Relaxed structures: amorphous C65B22N13 at 2.769 g/cm³

A learned potential made each cell by melting and quenching, and DFT then relaxed it at 0 K.

A cell of the glass, at a fixed density (B21C63N13), relaxed in r2SCAN+rVV10:
97
Lattice="8.8753 0 0 0 8.8753 0 0 0 8.8753" pbc="T T T"
C 7.985 2.119 0.065
N 1.81 8.603 0.398
B 0.736 7.467 0.517
C 8.758 1.076 0.624
C 3.403 3.355 0.676
N 5.649 4.469 0.651
C 1.967 3.842 0.779
C 3.323 1.764 0.919
N 8.078 4.871 0.863
C 7.11 7.285 0.932
C 4.653 0.807 0.956
C 6.007 1.214 1.045
C 4.07 8.285 1.343
C 4.441 4.299 1.446
B 6.849 4.401 1.397
C 1.596 4.991 1.472
C 3.945 5.794 1.529
C 4.725 6.933 1.468
C 8.434 7.672 1.508
B 2.093 0.737 1.61
C 8.276 0.286 1.793
C 2.564 6.014 1.789
C 6.128 7.065 1.816
C 0.166 5.186 1.918
C 0.576 1.303 1.999
C 6.91 0.913 2.239
C 3.032 8.469 2.445
C 2.267 7.199 2.498
C 7.373 2.33 2.644
C 8.751 2.512 2.628
C 8.771 6.574 2.572
C 6.49 3.622 2.791
C 4.926 3.71 2.771
B 0.427 3.983 2.978
N 6.34 7.326 3.197
B 6.06 8.786 3.225
C 1.126 7.13 3.295
C 3.481 0.285 3.716
B 7.616 6.597 3.684
C 4.112 3.675 3.845
C 4.806 0.489 3.99
N 1.351 4.471 3.975
B 2.787 4.508 4.072
C 0.658 8.225 4.083
C 6.892 4.073 4.176
C 1.09 0.627 4.479
C 7.528 5.218 4.509
B 1.399 5.912 4.538
C 2.462 0.938 4.557
N 2.889 5.796 4.744
C 8.446 7.606 4.787
C 0.111 1.499 5.068
C 7.625 0.998 5.193
C 6.244 3.204 5.178
C 4.689 3.361 5.211
B 3.941 6.525 5.297
C 7.489 8.485 5.331
C 5.12 1.077 5.352
C 6.444 1.762 5.351
N 5.162 5.797 5.541
C 2.78 1.881 5.553
C 0.266 6.537 5.662
C 8.181 5.443 5.798
C 4.187 2.08 5.926
C 0.465 2.567 5.886
B 5.03 8.557 5.941
B 4.677 4.594 6.086
N 3.84 7.787 6.065
C 6.413 7.929 6.145
C 1.836 2.686 6.188
B 6.017 6.506 6.393
B 6.793 2.908 6.624
C 8.32 3.208 6.819
C 8.277 4.705 6.949
B 8.219 8.839 6.95
B 0.958 7.005 7.056
N 0.701 8.689 7.156
B 2.709 5.099 7.281
N 2.361 6.397 7.276
B 3.271 7.522 7.327
C 2.217 3.545 7.358
C 4.426 2.141 7.523
N 4.223 4.638 7.526
C 6.971 8.332 7.521
C 5.896 2.386 7.717
N 6.006 6.312 7.83
C 3.645 3.359 8.005
C 8.853 2.883 8.166
B 5.326 5.21 8.38
B 8.515 5.353 8.385
N 0.38 6.551 8.362
C 6.759 7.312 8.423
B 0.833 0.38 8.454
C 3.831 1.099 8.537
C 1.244 3.325 8.483
B 3.254 8.477 8.68
C 6.584 1.95 8.86

A cell of the glass, at a fixed density (B23C67N13), relaxed in r2SCAN+rVV10:
103
Lattice="9.0487 0 0 0 9.0487 0 0 0 9.0487" pbc="T T T"
N 8.381 5.046 0.044
C 3.544 7.88 0.068
C 6.962 2.069 0.163
B 4.934 4.576 0.19
C 2.446 7.028 0.198
C 2.781 2.541 0.285
B 0.684 4.666 0.298
C 1.564 1.79 0.462
C 5.943 5.672 0.567
C 9.001 9.015 0.769
B 7.32 5.104 0.948
C 5.859 6.972 0.877
C 5.844 0.049 0.979
C 4.735 7.959 1.001
C 3.864 2.323 1.074
C 4.99 3.34 1.229
B 1.318 0.552 1.355
C 6.302 2.522 1.495
C 2.174 6.415 1.538
C 6.759 7.984 1.585
N 1.171 5.117 1.666
C 8.251 8.057 1.652
C 5.695 1.174 2.062
C 4.17 1.422 2.304
N 7.761 4.659 2.283
B 8.874 5.597 2.302
C 9.046 7.151 2.309
B 7.411 3.25 2.436
N 3.286 4.538 2.393
C 3.299 5.895 2.364
B 1.951 4.093 2.513
C 4.565 7.981 2.53
C 1.483 7.404 2.554
C 2.008 8.906 2.594
C 4.458 3.825 2.702
C 3.6 0.068 2.892
C 4.301 6.611 2.972
C 6.099 8.154 3.031
C 6.325 0.568 3.334
N 8.162 2.427 3.349
C 4.135 2.527 3.375
N 1.54 3.187 3.481
B 7.824 1.072 3.645
C 5.382 5.958 3.702
B 2.285 6.666 3.728
C 5.262 4.571 3.758
B 1.444 0.515 3.983
B 0.195 3.195 4.047
B 6.554 6.952 3.951
B 2.73 2.623 4.321
C 5.166 2.38 4.393
B 3.857 0.274 4.517
C 8.952 0.381 4.551
C 8.048 6.862 4.617
C 5.38 0.979 4.692
N 2.509 1.133 4.83
C 5.612 3.651 4.757
C 8.929 7.977 4.932
C 8.588 4.247 4.987
C 8.757 5.691 5.04
C 2.223 5.831 5.033
C 2.522 7.314 5.114
C 3.754 7.999 5.39
N 2.967 3.415 5.609
C 1.043 7.552 5.73
B 6.245 0.355 5.824
B 2.984 4.768 5.771
C 0.918 6.042 5.83
C 8.75 1.219 5.866
C 7.694 3.817 5.995
C 6.204 3.972 6.083
C 4.777 7.391 6.091
N 6.034 8.019 6.209
B 2.203 1.395 6.378
C 0.724 1.961 6.438
C 7.513 0.934 6.5
C 6.024 5.373 6.637
C 4.806 6.054 6.605
C 3.165 2.597 6.803
N 3.734 5.257 6.98
B 7.111 7.385 6.95
N 7.128 5.976 7.075
B 1.489 8.127 7.145
B 4.594 2.118 7.231
C 5.824 3.056 7.225
N 2.392 0.172 7.267
C 8.1 3.473 7.301
C 0.829 5.606 7.322
C 0.411 2.954 7.576
B 8.32 5.237 7.638
C 8.102 8.184 7.753
C 7.529 0.484 7.911
N 4.772 0.855 7.857
C 6.945 2.912 8.016
C 1.359 4.159 7.986
B 3.593 9.016 8.009
C 2.781 3.479 8.107
C 3.845 4.522 8.107
C 1.29 7.002 8.236
B 6.078 0.718 8.646
C 0.127 7.967 8.582
C 0.444 2.023 8.749
C 8.31 1.185 9.038

A cell of the glass, at a fixed density (B23C67N13), relaxed in r2SCAN+rVV10:
103
Lattice="9.0487 0 0 0 9.0487 0 0 0 9.0487" pbc="T T T"
C 1.686 5.537 0.045
N 1.801 8.936 0.032
B 8.459 0.992 0.125
C 5.024 4.163 0.114
C 5.688 9.029 0.074
C 4.13 0.283 0.447
C 7.712 3.484 0.413
C 1.59 2.749 0.452
C 3.077 5.438 0.52
N 3.994 6.486 0.522
B 4.056 1.835 0.628
C 3.64 4.184 0.636
C 3.02 2.931 0.687
C 8.466 5.74 0.741
C 8.602 8.61 0.729
C 5.514 2.198 0.81
C 0.767 6.52 0.807
C 8.86 4.342 0.937
B 6.232 3.75 0.988
C 8.149 2.139 1.064
B 6.925 8.352 1.189
N 6.384 6.909 1.289
C 7.177 5.902 1.508
B 1.872 0.044 1.604
C 0.607 2.424 1.629
B 4.927 6.656 1.782
C 3.507 0.012 1.908
C 5.904 2.161 2.145
C 0.35 8.417 2.111
C 0.238 3.761 2.231
C 6.583 4.756 2.252
B 0.606 6.941 2.328
C 1.234 1.346 2.443
C 7.364 2.116 2.404
C 5.284 5.26 2.713
C 4.234 7.901 2.671
C 3.588 1.365 2.784
C 6.869 8.674 2.832
B 7.712 3.646 2.97
C 0.093 0.439 3.132
C 7.638 0.912 3.29
C 2.367 1.85 3.268
C 4.877 2.064 3.288
B 0.53 4.447 3.502
C 0.207 5.999 3.528
C 5.439 8.576 3.479
N 3.321 7.139 3.588
N 4.47 4.734 3.696
C 7.193 7.446 3.869
B 4.997 0.786 4.232
B 4.412 3.276 4.241
B 3.607 5.841 4.172
C 8.026 6.308 4.153
C 5.952 7.625 4.429
C 0.485 0.186 4.488
B 2.349 2.78 4.451
C 7.503 3.902 4.489
B 2.191 7.202 4.524
N 1.121 3.659 4.746
C 7.375 1.346 4.837
C 7.385 5.22 4.954
C 7.016 2.78 5.192
C 1.213 8.23 5.166
N 2.58 5.888 5.277
C 8.836 1.098 5.354
N 3.486 2.914 5.399
B 0.321 2.605 5.589
B 1.61 4.802 5.579
C 5.192 7.282 5.554
C 4.571 0.58 5.717
C 6.46 5.279 6.026
B 6.477 0.695 6.111
C 5.37 6.082 6.203
C 4.422 8.286 6.188
B 3.587 1.643 6.317
C 6.499 2.903 6.489
C 0.684 8.234 6.477
C 8.8 0.352 6.672
N 7.431 8.781 6.723
N 1.105 4.923 6.858
B 2.997 6.341 6.904
C 0.186 2.726 7.089
C 6.389 4.214 7.051
N 6.266 1.777 7.179
C 4.457 5.679 7.279
C 7.165 7.672 7.444
C 3.638 7.848 7.38
N 2.807 1.205 7.475
C 0.625 3.897 7.635
C 1.603 6.05 7.614
C 8.147 6.75 7.621
C 0.588 7.241 7.564
C 0.043 1.384 7.781
C 5.15 4.518 7.866
B 7.529 4.295 8.138
C 4.545 6.881 8.298
B 5.86 7.739 8.33
C 3.139 8.984 8.293
B 1.544 1.399 8.384
N 7.97 5.644 8.397
B 6.033 1.407 8.59
C 0.988 4.118 9.044
C 0.653 7.84 8.992
